Relaxed crystal structures

Cs3IrO4 (I4/mmm), relaxed in r2SCAN:
{"group": "I4/mmm", "cell": {"a": 6.824, "c": 7.861}, "sites": [["Cs", "2a", 0, 0, 0], ["Cs", "4d", 0, 0.5, 0.25], ["Ir", "2b", 0, 0, 0.5], ["O", "8h", 0.3079, 0.3079, 0]]}

Cs3IrO4 (Pnma), relaxed in r2SCAN:
{"group": "Pnma", "cell": {"a": 9.163, "b": 9.923, "c": 8.48}, "sites": [["Cs", "8d", 0.5131, 0.5286, 0.2616], ["Cs", "4c", 0.2465, 0.25, 0.4204], ["Ir", "4c", 0.2339, 0.25, -0.023], ["O", "4c", 0.0596, 0.25, 0.102], ["O", "4c", 0.249, 0.25, 0.7677], ["O", "8d", 0.274, 0.0784, 0.0542]]}

KIrO3 (Pm-3m), relaxed in r2SCAN:
{"group": "Pm-3m", "cell": {"a": 3.907}, "sites": [["K", "1b", 0.5, 0.5, 0.5], ["Ir", "1a", 0, 0, 0], ["O", "3d", 0.5, 0, 0]]}
